Relaxed structures from a DFT study of S on Si's site next to interstitial Cl in Si (Fd-3m)

They can include metastable forms, forms that only their symmetry keeps from distorting, and reference structures, such as a clean host or a free molecule. Many lattices were held, and may come from another functional. Learned potentials proposed many of the starting structures, and made any amorphous part.

A supercell with the defect (1 Cl, 1 S and 215 Si atoms, charge +1), relaxed in r2SCAN:
217
Lattice="16.3327 0 0 0 0 16.3327 0 -16.3327 0" pbc="T T T"
Si 0.687 -15.655 0.693
Si 11.569 -15.651 0.676
Si 6.139 -15.649 0.697
Si 3.399 -12.93 0.682
Si 8.836 -12.922 0.662
Si 14.291 -12.929 0.675
Si 0.679 -10.225 0.677
Si 6.122 -10.208 0.679
Si 11.561 -10.198 0.663
Si 3.406 -7.494 0.692
Si 8.848 -7.482 0.68
Si 14.288 -7.493 0.691
Si 0.689 -4.782 0.714
Si 6.134 -4.766 0.692
Si 11.57 -4.756 0.686
Si 3.422 -2.049 0.713
Si 8.866 -2.039 0.681
Si 14.294 -2.046 0.694
Si 4.755 -14.294 2.044
Si 10.191 -14.283 2.016
Si 15.652 -14.286 2.039
Si 2.043 -11.573 2.044
Si 7.481 -11.567 2.037
Si 12.926 -11.55 2.016
Si 4.767 -8.85 2.048
Si 10.208 -8.839 2.037
Si 15.661 -8.827 2.025
Si 7.492 -6.124 2.049
Si 12.937 -6.112 2.045
Si 10.216 -3.399 2.05
Si 7.48 -0.685 2.037
Si 12.928 -0.677 2.041
Si 2.053 -6.133 2.067
Si 4.776 -3.41 2.067
Si 15.657 -3.404 2.055
Si 2.047 -0.682 2.054
Si 14.276 -10.151 3.349
Si 3.394 -15.65 3.418
Si 8.811 -15.636 3.368
Si 14.281 -15.639 3.395
Si 0.675 -12.926 3.402
Si 6.108 -12.922 3.396
Si 11.542 -12.903 3.361
Si 3.396 -10.206 3.404
Si 8.836 -10.196 3.393
Si 0.679 -7.479 3.423
Si 6.122 -7.481 3.406
Si 11.561 -7.465 3.395
Si 3.405 -4.763 3.426
Si 8.846 -4.753 3.406
Si 14.293 -4.754 3.419
Si 0.68 -2.038 3.414
Si 6.121 -2.038 3.425
Si 11.572 -2.033 3.409
Si 12.9 -14.253 4.709
Si 15.655 -11.474 4.673
Si 12.926 -8.818 4.747
Si 10.147 -0.672 4.703
Si 2.027 -14.293 4.78
Si 7.463 -14.284 4.751
Si 4.751 -11.566 4.764
Si 10.195 -11.552 4.75
Si 2.044 -8.846 4.771
Si 7.481 -8.839 4.765
Si 4.768 -6.123 4.777
Si 10.207 -6.108 4.765
Si 15.656 -6.101 4.79
Si 2.037 -3.394 4.782
Si 7.491 -3.397 4.774
Si 12.939 -3.386 4.784
Si 4.743 -0.679 4.79
Si 15.644 -0.666 4.757
Si 11.457 -15.599 6.012
Si 14.233 -12.766 5.964
Si 0.627 -15.632 6.142
Si 6.119 -15.65 6.128
Si 3.394 -12.932 6.13
Si 8.81 -12.904 6.102
Si 0.675 -10.204 6.124
Si 6.108 -10.198 6.12
Si 11.542 -10.163 6.101
Si 3.399 -7.484 6.128
Si 8.836 -7.464 6.12
Si 14.291 -7.478 6.127
Si 6.126 -4.753 6.13
Si 11.573 -4.753 6.131
Si 8.851 -2.032 6.129
Si 14.288 -1.995 6.145
Si 0.682 -4.728 6.17
Si 3.366 -2.035 6.17
Si 15.579 -14.082 7.279
Si 12.782 -0.626 7.343
Si 4.761 -14.289 7.487
Si 10.16 -14.259 7.457
Si 2.026 -11.583 7.491
Si 7.463 -11.553 7.482
Si 12.899 -11.511 7.451
Si 4.755 -8.847 7.492
Si 10.191 -8.818 7.481
Si 15.652 -8.841 7.484
Si 2.046 -6.128 7.497
Si 7.486 -6.111 7.493
Si 12.93 -6.122 7.487
Si 4.766 -3.4 7.497
Si 10.225 -3.387 7.494
Si 1.992 -0.654 7.55
Si 7.483 -0.677 7.486
Si 15.632 -3.36 7.552
Si 13.858 -15.186 8.385
Si 8.839 -15.641 8.839
Si 0.626 -12.944 8.829
Si 6.119 -12.93 8.848
Si 11.455 -12.812 8.796
Si 3.394 -10.22 8.848
Si 8.81 -10.169 8.833
Si 14.281 -10.197 8.837
Si 6.139 -7.499 8.846
Si 11.568 -7.479 8.849
Si 3.483 -4.842 8.845
Si 11.584 -1.998 8.845
Si 3.419 -15.662 8.86
Si 0.687 -7.495 8.852
Si 8.86 -4.754 8.851
Si 14.304 -4.786 8.861
Si 0.825 -2.189 8.943
Si 6.133 -2.045 8.854
Cl 15.248 -16.241 9.459
Si 1.992 -14.352 10.185
Si 7.483 -14.288 10.208
Si 12.779 -14.142 10.155
Si 4.743 -11.592 10.21
Si 15.644 -11.559 10.197
Si 10.146 -11.503 10.203
Si 2.047 -8.857 10.213
Si 7.479 -8.838 10.215
Si 12.928 -8.843 10.208
Si 4.81 -6.169 10.231
Si 10.232 -6.103 10.212
Si 15.668 -6.144 10.226
Si 7.496 -3.406 10.214
Si 12.99 -3.363 10.186
Si 4.779 -0.695 10.225
Si 10.199 -0.672 10.202
Si 2.181 -3.545 10.265
S 0.152 -1.559 11.087
Si 11.584 -15.647 11.528
Si 14.287 -12.947 11.524
Si 6.133 -15.656 11.576
Si 3.367 -12.972 11.566
Si 8.851 -12.931 11.563
Si 0.68 -10.216 11.568
Si 6.121 -10.227 11.568
Si 11.571 -10.211 11.564
Si 3.421 -7.515 11.58
Si 8.866 -7.484 11.57
Si 14.294 -7.496 11.577
Si 0.714 -4.83 11.611
Si 6.155 -4.783 11.581
Si 11.609 -4.731 11.573
Si 3.467 -2.08 11.61
Si 8.853 -2.041 11.571
Si 0.826 -15.745 11.721
Si 14.369 -2.188 11.718
Si 15.632 -14.354 12.89
Si 4.767 -14.299 12.931
Si 10.225 -14.296 12.918
Si 2.037 -11.585 12.924
Si 7.491 -11.576 12.928
Si 12.939 -11.586 12.916
Si 4.776 -8.869 12.94
Si 10.216 -8.852 12.93
Si 15.657 -8.857 12.935
Si 7.511 -6.136 12.942
Si 12.939 -6.13 12.936
Si 10.224 -3.397 12.927
Si 7.496 -0.684 12.936
Si 12.99 -0.655 12.893
Si 2.072 -6.173 12.963
Si 4.813 -3.433 12.964
Si 15.696 -3.544 13.074
Si 2.182 -0.735 13.076
Si 8.86 -15.653 14.285
Si 14.304 -15.663 14.317
Si 0.682 -12.972 14.259
Si 6.126 -12.932 14.284
Si 11.574 -12.934 14.284
Si 3.405 -10.228 14.293
Si 8.846 -10.208 14.284
Si 14.293 -10.222 14.284
Si 0.689 -7.516 14.313
Si 6.134 -7.494 14.296
Si 11.57 -7.489 14.287
Si 3.419 -4.781 14.311
Si 8.868 -4.766 14.296
Si 6.155 -2.051 14.314
Si 11.609 -2.042 14.262
Si 3.483 -15.647 14.373
Si 14.284 -4.845 14.376
Si 0.714 -2.081 14.36
Si 7.487 -14.295 15.642
Si 10.207 -11.567 15.638
Si 15.656 -11.592 15.632
Si 12.937 -8.847 15.643
Si 10.232 -0.682 15.634
Si 2.046 -14.299 15.658
Si 12.93 -14.289 15.652
Si 4.768 -11.579 15.654
Si 2.053 -8.869 15.664
Si 7.492 -8.851 15.655
Si 15.674 -6.167 15.697
Si 4.778 -6.137 15.667
Si 10.221 -6.126 15.657
Si 2.072 -3.433 15.704
Si 7.511 -3.411 15.667
Si 12.939 -3.405 15.66
Si 4.81 -0.7 15.7
Si 15.669 -0.695 15.674
